Relaxed structures: BaB2SiSe6

One point defect at a time was put into BaB2SiSe6: Se vacancy (site 1 of 6); Se vacancy (site 4 of 6). The perfect cell has 30 atoms. Its lattice was held, and the atoms relaxed.

BaB2SiSe6 (P1), relaxed in r2SCAN (VASP):
30
Lattice="4.0032 4.5996 6.054 7.1214 1.5307 -6.0583 -7.2949 6.1412 -0.004" pbc="T T T"
Ba -0.17 7.668 -6.061
Se 2.08 4.77 -5.149
B 4.009 4.103 -4.873
Se 5.193 5.299 -3.64
B 1.011 4.601 -3.421
B 7.151 4.598 -3.421
Se -0.297 8.777 -2.739
Si 2.958 1.859 -2.433
Si 1.803 7.996 -2.437
Se 1.739 5.786 -1.838
Se 7.879 5.782 -1.838
Se -2.056 2.769 -0.633
Se 4.084 2.765 -0.633
Se 2.928 8.903 -0.637
Ba -1.151 6.134 -0.003
Ba 4.988 6.13 -0.003
Se 1.098 3.236 0.909
Se -0.057 9.374 0.905
B 3.028 2.569 1.185
B 1.872 8.706 1.181
Se -4.245 6.686 1.616
Se 1.895 6.683 1.616
Se 8.035 6.679 1.616
Se 4.212 3.765 2.418
Se 3.057 9.902 2.414
B -1.125 9.205 2.634
Se -1.279 7.242 3.319
Se 4.861 7.239 3.319
Si 0.821 6.462 3.621
Se -0.398 10.389 4.216

BaB2SiSe6 (P1), relaxed in PBEsol (GPAW):
30
Lattice="3.9459 4.5401 5.9718 7.0427 1.5017 -5.9844 -7.214 6.0676 0.0071" pbc="T T T"
Se 2.043 4.717 -5.099
B 3.965 4.055 -4.813
Se -0.944 5.26 -3.566
Se 5.123 5.252 -3.572
B 0.993 4.536 -3.363
B 7.061 4.527 -3.37
Se -0.339 8.633 -2.714
Si 2.927 1.822 -2.401
Si 1.78 7.881 -2.401
Se 1.734 5.671 -1.773
Se 7.802 5.663 -1.78
Se -1.998 2.762 -0.609
Se 4.07 2.753 -0.616
Se 2.924 8.812 -0.615
Ba 0.01 0.011 -0.007
Ba -1.137 6.07 -0.006
Ba 4.931 6.061 -0.013
Se 1.068 3.207 0.879
Se -0.079 9.266 0.879
B 2.99 2.545 1.165
B 1.844 8.604 1.166
Se -4.198 6.588 1.564
Se 1.869 6.58 1.557
Se 7.937 6.571 1.55
Se 4.148 3.742 2.406
B -1.128 9.084 2.615
Se -1.314 7.123 3.264
Se 4.753 7.115 3.258
Si 0.805 6.37 3.577
Se -0.387 10.22 4.205

A neutral Se vacancy (site 1 of 6) in BaB2SiSe6 (P1), 30-atom cell, relaxed in r2SCAN (VASP):
29
Lattice="4.0032 4.5996 6.054 7.1214 1.5307 -6.0583 -7.2949 6.1412 -0.004" pbc="T T T"
Se 2.101 4.704 -5.142
B 4.042 4.099 -4.886
Se 4.224 2.111 -4.357
Se -0.904 5.3 -3.611
Se 5.164 5.304 -3.561
B 1.054 4.58 -3.368
Si 3.01 1.838 -2.431
Si 1.329 8.073 -2.394
Se 7.887 5.82 -1.884
Se 1.792 5.759 -1.84
Se 2.866 8.838 -0.672
Se 4.089 2.73 -0.601
Se -2.007 2.773 -0.615
Ba -1.104 6.155 -0.07
Ba 3.904 12.057 -0.072
Ba 4.948 6.134 -0.008
Se 1.055 3.107 0.909
Se -0.043 9.383 0.87
B 1.907 8.743 1.154
B 3.052 2.493 1.25
Se 1.906 6.712 1.644
Se -4.338 6.663 1.736
Se 4.208 3.757 2.427
B -0.002 3.531 2.469
B -1.116 9.209 2.6
Se 4.909 7.178 3.295
Se -1.283 7.251 3.308
Si 0.832 6.536 3.636
Se -0.346 10.36 4.182

A neutral Se vacancy (site 1 of 6) in BaB2SiSe6 (P1), 30-atom cell, relaxed in PBEsol (GPAW):
29
Lattice="3.9459 4.5401 5.9718 7.0427 1.5017 -5.9844 -7.214 6.0676 0.0071" pbc="T T T"
Se 2.06 4.66 -5.09
B 3.992 4.04 -4.823
Se 4.152 2.043 -4.356
Se 5.1 5.212 -3.485
Se -0.908 5.265 -3.538
B 1.031 4.532 -3.313
Si 2.974 1.795 -2.398
Si 1.281 8.015 -2.371
Se 1.765 5.705 -1.787
Se 7.821 5.683 -1.824
Se 2.85 8.756 -0.669
Se -1.951 2.749 -0.592
Se 4.085 2.717 -0.591
Ba 3.841 11.935 -0.069
Ba -1.107 6.059 -0.044
Ba 4.912 6.069 -0.01
Se -0.065 9.263 0.844
Se 1.048 3.084 0.857
B 1.878 8.644 1.14
B 3.021 2.477 1.216
Se 1.886 6.61 1.58
Se -4.29 6.574 1.705
Se 4.151 3.737 2.41
B 0.011 3.427 2.457
B -1.121 9.079 2.582
Se 4.801 7.077 3.247
Se -1.319 7.116 3.251
Si 0.818 6.427 3.585
Se -0.343 10.185 4.175

A neutral Se vacancy (site 4 of 6) in BaB2SiSe6 (P1), 30-atom cell, relaxed in r2SCAN (VASP):
29
Lattice="4.0032 4.5996 6.054 7.1214 1.5307 -6.0583 -7.2949 6.1412 -0.004" pbc="T T T"
B 3.988 4.101 -4.881
Se 4.025 2.096 -4.322
Se 5.145 5.341 -3.696
B 1.088 4.722 -3.49
B 7.047 4.581 -3.409
Si 2.029 8.428 -2.819
Se -0.233 8.774 -2.772
Se 0.928 2.801 -2.614
Si 2.958 1.833 -2.295
Se 1.912 6.093 -2.134
Se 7.804 5.779 -1.837
Se -2.086 2.729 -0.663
Se 2.936 8.979 -0.684
Se 4.038 2.405 -0.294
Ba -0.95 6.112 -0.21
Ba 10.98 6.064 -0.069
Ba 4.937 6.079 0.063
Se 6.084 9.342 0.8
Se -0.089 9.389 0.925
Se 1.128 3.102 1.005
B 1.856 8.735 1.137
B 2.906 2.333 1.612
Se 1.906 6.697 1.59
Se 3.078 9.919 2.377
Se 4.161 3.7 2.567
B -1.152 9.172 2.683
Se -1.33 7.187 3.229
Si 0.78 6.436 3.581
Se -0.416 10.337 4.259

A neutral Se vacancy (site 4 of 6) in BaB2SiSe6 (P1), 30-atom cell, relaxed in PBEsol (GPAW):
29
Lattice="3.9459 4.5401 5.9718 7.0427 1.5017 -5.9844 -7.214 6.0676 0.0071" pbc="T T T"
B 3.941 4.052 -4.821
Se 3.988 2.049 -4.297
Se -0.929 5.272 -3.614
Se 5.072 5.294 -3.622
B 6.957 4.512 -3.354
B 1.064 4.655 -3.444
Si 2.025 8.331 -2.809
Se -0.255 8.625 -2.742
Se 0.873 2.742 -2.595
Si 2.924 1.799 -2.26
Se 1.907 6.003 -2.093
Se 7.732 5.659 -1.776
Se 2.932 8.871 -0.667
Se -2.033 2.723 -0.638
Se 4.014 2.394 -0.261
Ba -0.942 6.041 -0.205
Ba 10.869 5.995 -0.071
Ba 4.882 5.996 0.053
Se 5.985 9.216 0.757
Se -0.116 9.275 0.897
Se 1.097 3.073 0.976
B 1.823 8.626 1.114
Se 1.879 6.591 1.533
B 2.872 2.3 1.584
Se 4.098 3.68 2.555
B -1.155 9.053 2.664
Se -1.37 7.069 3.17
Si 0.76 6.344 3.536
Se -0.401 10.172 4.247
